Relaxed structures from a DFT study of interstitial Ag near the interface of amorphous HfO2 on amorphous In3GaZn2O8

They can include metastable forms and reference structures, such as a clean host or a free molecule. Learned potentials proposed many of the starting structures, and made any amorphous part.

A periodic cell (AgGa20Hf80In60O320Zn40, charge +1), relaxed in HSE06:
521
Lattice="11 11 0 -11 11 0 0 0 26.6804" pbc="T T T"
In 1.697 20.285 0.219
O 4.35 5.778 0.305
In 1.626 9.298 0.275
O 4.316 16.785 0.294
O -5.99 11.026 0.513
Ag -3.918 18.01 0.493
O 4.898 11.175 0.575
Ga 0.807 4.061 0.737
O -7.57 8.295 0.689
O 3.348 8.258 0.68
Ga 0.768 15.117 0.747
In -1.353 1.798 0.949
O -0.494 5.396 0.916
In -1.422 12.839 0.949
O -0.553 16.491 0.892
O 0.352 7.814 1.141
Zn -5.936 12.87 1.111
Zn 4.912 13 1.144
O 0.289 18.846 1.123
O -3.992 5.314 1.426
Zn -4.125 7.393 1.414
O -3.885 15.96 1.387
O -3.592 9.684 1.463
O 7.52 9.691 1.453
O -2.176 7.348 1.554
In -1.424 9.385 1.798
In 4.646 9.561 1.836
In -1.276 20.422 1.777
O 0.586 2.589 1.91
O 1.934 5.058 1.935
In -6.17 9.524 1.945
O 0.651 10.237 1.93
In -9.077 11.973 1.928
O 0.515 13.663 1.92
O 1.902 16.098 1.944
O 0.736 21.25 1.867
In 3.64 6.527 2.069
In 3.631 17.541 2.069
Zn 7.172 11.489 2.157
In 1.73 12.003 2.24
In -2.126 5.271 2.344
O -2.191 18.474 2.349
Ga 0.705 6.443 2.379
Zn -3.801 11.382 2.378
O -7.441 13.186 2.442
In -2.134 16.257 2.402
Ga 0.695 17.486 2.387
O -1.788 11.412 2.482
O 9.224 11.417 2.483
O 3.461 13.177 2.5
Zn -5.08 15.079 2.541
Zn 5.927 15.163 2.467
O -4.623 13.216 2.587
O 6.36 13.299 2.552
O -5.654 7.633 2.74
Zn 7.061 8.293 2.735
O -1.859 3.207 2.771
O -1.867 14.195 2.821
O 5.19 7.745 2.903
O -7.882 10.444 2.926
O 3.038 10.424 2.976
O 2.079 18.402 3.215
Zn 2.986 3.843 3.268
O 2.092 7.326 3.253
Zn 2.988 14.872 3.304
O 4.592 5.061 3.448
O 4.57 16.068 3.434
O 5.772 10.657 3.458
O -0.531 5.969 3.647
O -5.254 10.665 3.579
In 1.483 9.195 3.712
O -0.425 16.8 3.677
In 1.554 20.297 3.724
Zn 4.245 11.836 3.829
O -0.782 9.102 3.896
Zn -6.768 11.872 3.853
O -0.64 20.166 3.938
In -0.031 3.36 4.008
Zn -3.25 13.441 4.011
Zn 7.729 13.434 3.974
In -0.036 14.486 4.026
O -3.134 5.624 4.235
O 0.638 1.305 4.323
O 0.658 12.311 4.26
O -3.116 16.642 4.3
In -1.078 11.139 4.515
In 9.911 11.15 4.531
In -1.722 18.383 4.569
In -5.276 6.594 4.661
In 5.63 6.557 4.739
In -1.801 7.381 4.673
O 7.221 8.179 4.717
O 1.82 4.005 4.757
O 1.846 14.963 4.82
O -3.757 8.094 4.865
O -3.013 11.68 4.961
O 7.967 11.687 4.958
In 6.564 10.003 5.338
In -4.392 9.928 5.357
O -7.547 12.309 5.512
O 3.461 12.289 5.488
O -1.224 3.686 5.647
O 3.749 6.886 5.722
O -3.966 14.11 5.716
O 7.044 14.097 5.698
O -1.228 14.668 5.685
O 3.79 17.915 5.675
O -9.165 9.303 5.779
O 1.796 9.261 5.752
Ga -2.938 4.66 5.855
Ga -2.933 15.664 5.892
In 1.516 12.167 6.239
In 2.546 5.228 6.259
O -4.715 5.522 6.348
O 4.695 9.697 6.326
In -9.494 12.11 6.26
In 2.587 16.267 6.255
O -6.277 9.701 6.358
O -4.712 16.547 6.389
Ga -7.67 8.467 6.549
Ga 3.295 8.466 6.541
O 10.614 11.028 6.536
O -0.348 11.058 6.505
O -1.165 18.893 6.496
O -1.138 7.918 6.551
Ga -6.769 11.4 6.926
Ga 4.218 11.398 6.925
Zn -5.519 14.582 6.917
Zn 5.487 14.594 6.884
Zn 0.251 20.154 6.944
Zn 0.266 9.176 6.973
In -3.397 12.427 6.976
In 7.601 12.431 6.979
O -3.566 10.361 7.221
O 7.398 10.356 7.206
O -5.455 12.563 7.414
O 5.536 12.56 7.399
O 3.809 4.254 7.523
O -2.218 5.304 7.458
O 0.979 5.503 7.515
O 3.816 15.25 7.514
O -2.226 16.289 7.5
O 0.992 16.521 7.494
In -0.458 3.958 7.673
In -0.442 14.971 7.687
O 0.833 2.245 7.92
Ga -1.869 7.034 7.946
O -8.291 11.285 7.922
O 2.693 11.283 7.908
O 0.841 13.257 7.92
Ga -1.876 18.035 7.925
O -1.935 2.305 8.081
O -1.933 13.3 8.085
Zn -4.647 6.05 8.17
Zn -4.641 17.046 8.218
O 2.802 8.105 8.277
O 2.829 19.091 8.282
In -0.703 11.579 8.567
In 10.297 11.568 8.571
O -3.478 7.55 8.745
O 7.522 7.559 8.736
O -4.686 15.076 8.826
O 6.322 15.075 8.808
O 0.453 20.739 8.844
O 0.448 9.761 8.857
Zn 1.454 6.721 9.001
Zn 1.456 17.722 8.992
In -3.985 9.653 9.101
In 7.008 9.65 9.094
O -0.609 7.018 9.294
O -0.619 18.019 9.276
Zn -5.59 12.314 9.432
Zn 5.403 12.311 9.419
Zn -8.879 12.927 9.358
Zn 2.12 12.928 9.364
In -8.412 9.779 9.53
In 2.588 9.781 9.537
In 4.289 4.464 9.573
O -5.999 10.385 9.584
O 4.984 10.382 9.579
In 4.3 15.458 9.559
O -1.979 10.04 9.745
O 9.019 10.037 9.73
O 7.273 12.248 9.712
O -3.722 12.259 9.73
In -2.995 3.359 9.754
O -0.98 4.231 9.796
O -5.737 6.407 9.831
In -2.989 14.358 9.757
O -0.971 15.229 9.8
O 5.266 6.409 9.866
O 3.973 13.447 9.895
O -7.027 13.451 9.894
O 2.65 5.667 10.267
Ga -0.519 8.798 10.265
O 2.651 16.65 10.251
Ga -0.518 19.793 10.253
O -0.586 1.19 10.519
O -0.582 12.195 10.521
O 1.299 8.045 10.718
O -8.7 11.441 10.742
O 2.303 11.441 10.747
O 1.297 19.024 10.707
Ga -1.21 5.901 10.783
Ga -1.209 16.901 10.776
In -4.005 7.046 10.987
In 7.001 7.053 11.018
In 3.77 18.18 11.118
O 1.644 2.964 11.188
O -2.999 5.262 11.166
In 3.779 7.181 11.155
O -4.375 9.059 11.165
O 6.617 9.064 11.153
In -2.488 11.581 11.249
In 8.507 11.576 11.236
O 1.644 13.956 11.196
O -2.998 16.263 11.167
O -1.849 7.658 11.332
O -1.848 18.658 11.329
O -7.453 9.138 11.545
Ga -5.856 10.121 11.546
Ga 5.14 10.12 11.544
In -0.397 3.025 11.57
O 3.545 9.142 11.567
In -0.395 14.025 11.582
O -2.496 2.696 11.764
Zn -10.255 11.38 11.85
Zn 0.743 11.38 11.846
O -2.487 13.7 11.771
In -7.444 12.912 11.924
In 3.552 12.912 11.931
O 4.044 4.071 12.105
In 2.028 4.78 12.114
O -0.211 9.689 12.098
O 4.039 15.06 12.107
In 2.027 15.783 12.106
O -0.206 20.685 12.084
O -0.127 5.232 12.168
O -5.586 11.876 12.223
O 5.414 11.872 12.222
O -0.132 16.231 12.166
O -5.605 6.747 12.539
O 5.407 6.757 12.576
In 1.321 8.335 12.793
In 1.322 19.321 12.78
Zn -2.955 4.205 12.901
Zn -2.946 15.208 12.906
O -2.948 10.7 13.025
O 8.041 10.687 13.003
In -1.888 8.797 13.086
In -1.879 19.797 13.086
O -0.165 1.531 13.154
O 2.601 6.605 13.182
O -0.168 12.515 13.164
O 2.593 17.592 13.168
Ga 4.988 5.088 13.269
Ga 4.965 16.098 13.266
O -8.375 12.015 13.569
O 2.63 12.001 13.584
O -5.8 9.852 13.665
O 5.202 9.851 13.683
O -4.602 15.079 13.795
O 6.392 15.11 13.798
O -0.301 7.498 13.861
O -0.303 18.494 13.859
O 1.243 3.947 13.963
Zn -5.133 8.046 13.97
Zn 5.874 8.051 14.037
O 1.239 14.942 13.955
O -3.274 7.746 14.104
O 7.734 7.74 14.099
Hf -4.628 11.4 14.214
Hf 6.365 11.408 14.196
Zn -7.624 10.37 14.332
O -1.799 4.603 14.406
Hf -0.023 5.589 14.365
Zn 3.386 10.365 14.363
O -1.8 15.602 14.416
Hf -0.027 16.587 14.37
Hf 1.204 2.039 14.686
O -8.763 8.771 14.65
O 2.226 8.774 14.685
Zn 9.806 11.743 14.683
Zn -1.203 11.751 14.708
Hf 1.199 13.046 14.679
O 4.339 5.301 15.008
O 4.32 16.302 15.006
O -5.775 12.918 15.097
O 5.223 12.932 15.084
Hf 3.165 6.987 15.327
Hf 3.138 18.006 15.344
O -10.491 10.968 15.376
O 0.522 10.983 15.412
O -2.904 11.422 15.404
O 8.091 11.444 15.354
Zn -2.713 6.725 15.575
Zn -2.706 17.724 15.573
O -0.55 2.444 15.664
O -6.094 7.971 15.672
O 4.885 8.007 15.722
O -0.548 13.451 15.665
O 1.495 5.95 15.821
Hf -5.153 14.877 15.769
Hf 5.829 14.912 15.763
O 1.489 16.923 15.815
O -0.99 5.952 16.244
O -5.132 10.747 16.173
O 5.885 10.773 16.2
O -8.525 13.396 16.231
O 2.486 13.358 16.228
O -7.877 10.725 16.288
O 3.171 10.683 16.345
O -0.99 16.954 16.258
Hf -1.742 3.868 16.416
O -4.042 5.453 16.395
O -3.496 13.789 16.386
O 7.497 13.811 16.354
Hf -1.741 14.876 16.437
O -4.009 16.424 16.381
Hf 1.375 9.739 16.659
Hf -9.633 9.754 16.671
Hf -6.64 12.2 16.843
Hf 4.363 12.232 16.825
O -3.329 7.934 17.076
O 7.625 7.94 17.07
Hf -5.16 8.923 17.194
O 2.524 7.819 17.302
Hf 5.827 8.974 17.289
Hf -3.178 11.907 17.332
Hf 7.806 11.918 17.274
O -6.307 14.392 17.348
O 4.672 14.41 17.347
O 2.509 18.833 17.266
O -0.184 19.289 17.33
O -0.179 8.281 17.375
O 0.154 4.125 17.584
Hf 0.615 6.386 17.636
O 9.493 10.69 17.64
O 0.149 15.112 17.594
Hf 0.658 17.419 17.635
O -1.468 10.674 17.67
Hf 2.025 3.311 17.915
Hf 2.019 14.296 17.907
O -2.343 4.662 18.201
O -2.355 15.635 18.231
O -1.766 2.076 18.252
O -5.042 12.261 18.314
O 5.972 12.3 18.293
O -1.737 13.055 18.269
Hf -3.914 17.011 18.345
Hf -1.934 19.808 18.299
Hf -3.903 6.017 18.363
O 5.298 7.335 18.409
O -5.664 7.373 18.427
Hf -1.93 8.813 18.359
O -6.476 9.886 18.511
O -3.743 10.033 18.518
O 7.257 10.059 18.524
O 1.389 10.607 18.499
O -9.718 10.694 18.463
O 2.191 5.201 18.705
O 4.59 9.804 18.748
O -7.633 12.885 18.668
O 3.395 12.872 18.683
O 2.204 16.168 18.689
O 0.884 2.134 19.115
O 0.911 13.106 19.078
Hf 3.507 8.063 19.192
Hf -0.44 11.534 19.235
Hf -0.554 0.557 19.258
Hf -0.932 3.683 19.421
Hf -7.374 8.146 19.366
Hf -5.749 13.985 19.434
Hf 5.224 13.983 19.425
Hf -0.925 14.651 19.431
O 6.068 15.749 19.377
O -4.986 15.796 19.363
O -0.314 5.868 19.511
O -2.634 7.183 19.501
O -0.297 16.87 19.496
O -2.64 18.185 19.475
O 1.462 7.721 19.75
O 1.524 18.709 19.734
O -0.885 20.419 19.903
O -0.944 9.491 20.012
Hf -5.094 10.705 20.023
Hf 2.644 11.576 20.087
Hf -8.517 11.67 20.064
Hf 6.253 10.997 20.168
O 6.805 13.247 20.508
O -4.161 13.415 20.495
Hf 1.532 5.78 20.636
O 3.661 6.631 20.627
Hf 1.555 16.766 20.595
O 3.659 17.555 20.618
O -1.155 2.005 20.707
O -2.298 4.482 20.718
O -8.291 9.714 20.719
O -6.485 12.038 20.706
O -1.088 12.875 20.709
O 2.97 9.59 20.763
O 4.572 12.051 20.762
O -2.237 15.482 20.751
O -5.93 9.039 20.893
O 0.509 4.012 21.024
O 0.786 11.122 20.994
O -10.383 11.185 20.997
O 0.53 14.968 21.004
Hf -1.686 6.322 21.143
O 7.995 10.871 21.073
O -6.71 14.693 21.13
O 4.34 14.696 21.138
Hf -1.687 17.352 21.12
Hf 0.772 9.052 21.223
Hf 0.683 20.067 21.173
O -3.679 10.623 21.388
O 5.852 9.601 21.677
O -8.702 12.922 21.689
O 2.352 12.925 21.654
O 0.123 6.972 21.893
Hf 7.489 14.427 21.949
O 0.128 17.972 21.863
Hf -3.526 14.486 21.97
Hf 0.328 2.152 22.063
O -2.948 7.593 22.084
Hf 0.397 13.118 22.059
O -2.976 18.615 22.068
Hf 4.395 5.505 22.185
Hf 4.441 16.511 22.194
O -4.548 5.171 22.391
O -4.59 16.206 22.382
O 2.283 5.649 22.52
Hf 7.96 9.568 22.538
O 2.3 16.619 22.485
Hf -7.098 9.161 22.57
Hf 4.033 9.215 22.639
Hf -2.77 9.504 22.647
Hf -6.859 13.155 22.634
Hf 4.132 13.191 22.67
O -0.921 20.374 22.738
O 2.005 8.566 22.826
O -0.75 9.398 22.786
O 1.96 19.585 22.809
O -2.094 5.371 23.065
O -6.787 11.05 23.099
O -2.126 16.385 23.07
O -6.225 7.384 23.244
O 4.045 11.137 23.174
O -4.817 13.345 23.227
O 6.183 13.331 23.229
O -2.107 13.607 23.222
O -2.164 2.63 23.287
O 4.812 7.348 23.258
O 4.056 4.071 23.63
O 4.064 15.093 23.615
O 0.542 0.652 23.681
O 0.631 11.677 23.73
Hf 1.404 17.856 23.738
O 0.386 3.232 23.807
Hf -3.698 6.57 23.796
Hf 1.352 6.891 23.802
O 0.433 14.221 23.797
Hf -3.722 17.588 23.761
O -2.374 10.9 24.218
O 8.508 10.891 24.216
O -3.69 8.626 24.26
O 7.213 8.605 24.308
O -7.845 12.818 24.506
Hf -1.274 15.168 24.48
Hf -1.299 4.227 24.562
Hf -3.46 12.666 24.612
O 3.225 12.953 24.641
Hf -0.579 21.213 24.573
Hf -0.48 10.259 24.674
Hf 7.493 12.725 24.691
O -7.26 9.224 24.833
O 3.774 9.223 24.775
O -0.001 16.872 24.816
O -0.041 5.907 24.915
O -4.867 11.173 24.916
O -5.217 5.846 24.988
O 5.827 5.848 25.042
O 2.819 6.326 25.033
O 6.089 11.223 24.97
O 2.818 17.303 25.012
Hf 1.126 1.857 25.238
O 0.564 8.5 25.234
Hf -6.878 11.14 25.24
O 0.588 19.484 25.188
Hf 4.065 11.165 25.285
Hf 1.157 12.898 25.303
O -2.985 14.499 25.377
O -2.494 17.315 25.45
O -2.983 3.515 25.502
O -2.553 6.215 25.47
Hf 4.487 7.422 25.539
Hf 3.772 4.359 25.58
Hf -6.51 7.401 25.563
Hf 3.795 15.33 25.577
Hf 7.3 9.899 26.018
O -0.207 0.518 26.134
Hf -3.707 9.895 26.071
O -0.428 3.096 26.206
O 2.114 3.501 26.24
O -1.708 9.158 26.215
O -0.228 11.602 26.184
O -0.452 14.166 26.205
Hf -0.818 18.104 26.186
O -1.706 20.077 26.201
Zn -4.282 4.695 26.306
Hf -0.968 7.12 26.349
O -5.846 14.126 26.348
O 2.099 14.559 26.285
Zn -4.359 15.449 26.269
O 2.282 11.258 26.393
O 5.243 14.235 26.41
O -8.645 11.332 26.478
O -4.976 8.323 26.555
O 5.78 8.653 26.584
O -3.082 11.992 26.59
O 7.926 11.953 26.649
